Relaxed crystal structures

YScSe2 (R3m), relaxed in r2SCAN+rVV10:
{"group": "R3m", "cell": {"a": 3.862, "c": 20.485}, "sites": [["Y", "3a", 0, 0, 0], ["Sc", "3a", 0, 0, 0.1764], ["Se", "3a", 0, 0, 0.5804], ["Se", "3a", 0, 0, 0.7606]]}

YScSe2 (R-3m), relaxed in r2SCAN+rVV10:
{"group": "R-3m", "cell": {"a": 3.952, "c": 19.395}, "sites": [["Y", "3a", 0, 0, 0], ["Sc", "3b", 0, 0, 0.5], ["Se", "6c", 0, 0, 0.2447]]}

YScSe2 (R3m), relaxed in r2SCANh:
{"group": "R3m", "cell": {"a": 3.878, "c": 20.444}, "sites": [["Y", "3a", 0, 0, 0], ["Sc", "3a", 0, 0, 0.1771], ["Se", "3a", 0, 0, 0.5803], ["Se", "3a", 0, 0, 0.761]]}

YScSe2 (R-3m), relaxed in r2SCANh:
{"group": "R-3m", "cell": {"a": 3.962, "c": 19.396}, "sites": [["Y", "3a", 0, 0, 0], ["Sc", "3b", 0, 0, 0.5], ["Se", "6c", 0, 0, 0.2447]]}

Sc4GeSe3 (Pm-3m), relaxed in r2SCAN+rVV10:
{"group": "Pm-3m", "cell": {"a": 5.451}, "sites": [["Sc", "1b", 0.5, 0.5, 0.5], ["Sc", "3d", 0.5, 0, 0], ["Ge", "1a", 0, 0, 0], ["Se", "3c", 0, 0.5, 0.5]]}
